Relaxed structures: Ta16Cu2Au2AlGa3

Hydrostatic pressure was applied to Ta16Cu2Au2AlGa3. The atoms and the lattice relaxed at each pressure.

Ta16Cu2Au2AlGa3 (I422), at 1.5 GPa, relaxed in r2SCAN (VASP):
{"group": "I422", "cell": {"a": 8.933, "c": 10.146}, "sites": [["Al", "2b", 0, 0, 0.5], ["Au", "4c", 0, 0.5, 0], ["Cu", "4e", 0, 0, 0.2526], ["Ga", "2a", 0, 0, 0], ["Ga", "4d", 0, 0.5, 0.25], ["Ta", "16k", 0.0945, 0.2436, 0.1293], ["Ta", "16k", 0.0964, 0.245, 0.6287]]}

Ta16Cu2Au2AlGa3 (I422), at 1.5 GPa, relaxed in PBEsol (VASP):
{"group": "I422", "cell": {"a": 8.874, "c": 10.104}, "sites": [["Al", "2b", 0, 0, 0.5], ["Au", "4c", 0, 0.5, 0], ["Cu", "4e", 0, 0, 0.2525], ["Ga", "2a", 0, 0, 0], ["Ga", "4d", 0, 0.5, 0.25], ["Ta", "16k", 0.0948, 0.2435, 0.1291], ["Ta", "16k", 0.0968, 0.2451, 0.6286]]}

Ta16Cu2Au2AlGa3 (I422), at 3 GPa, relaxed in r2SCAN (VASP):
{"group": "I422", "cell": {"a": 8.912, "c": 10.124}, "sites": [["Al", "2b", 0, 0, 0.5], ["Au", "4c", 0, 0.5, 0], ["Cu", "4e", 0, 0, 0.2526], ["Ga", "2a", 0, 0, 0], ["Ga", "4d", 0, 0.5, 0.25], ["Ta", "16k", 0.0946, 0.2435, 0.1292], ["Ta", "16k", 0.0964, 0.245, 0.6286]]}

Ta16Cu2Au2AlGa3 (I422), at 3 GPa, relaxed in PBEsol (VASP):
{"group": "I422", "cell": {"a": 8.854, "c": 10.082}, "sites": [["Al", "2b", 0, 0, 0.5], ["Au", "4c", 0, 0.5, 0], ["Cu", "4e", 0, 0, 0.2525], ["Ga", "2a", 0, 0, 0], ["Ga", "4d", 0, 0.5, 0.25], ["Ta", "16k", 0.0948, 0.2435, 0.129], ["Ta", "16k", 0.0968, 0.245, 0.6285]]}

Ta16Cu2Au2AlGa3 (I422), at 4.5 GPa, relaxed in r2SCAN (VASP):
{"group": "I422", "cell": {"a": 8.892, "c": 10.102}, "sites": [["Al", "2b", 0, 0, 0.5], ["Au", "4c", 0, 0.5, 0], ["Cu", "4e", 0, 0, 0.2526], ["Ga", "2a", 0, 0, 0], ["Ga", "4d", 0, 0.5, 0.25], ["Ta", "16k", 0.0946, 0.2435, 0.1291], ["Ta", "16k", 0.0964, 0.2449, 0.6285]]}

Ta16Cu2Au2AlGa3 (I422), at 4.5 GPa, relaxed in PBEsol (VASP):
{"group": "I422", "cell": {"a": 8.834, "c": 10.061}, "sites": [["Al", "2b", 0, 0, 0.5], ["Au", "4c", 0, 0.5, 0], ["Cu", "4e", 0, 0, 0.2525], ["Ga", "2a", 0, 0, 0], ["Ga", "4d", 0, 0.5, 0.25], ["Ta", "16k", 0.0949, 0.2434, 0.1289], ["Ta", "16k", 0.0968, 0.245, 0.6285]]}
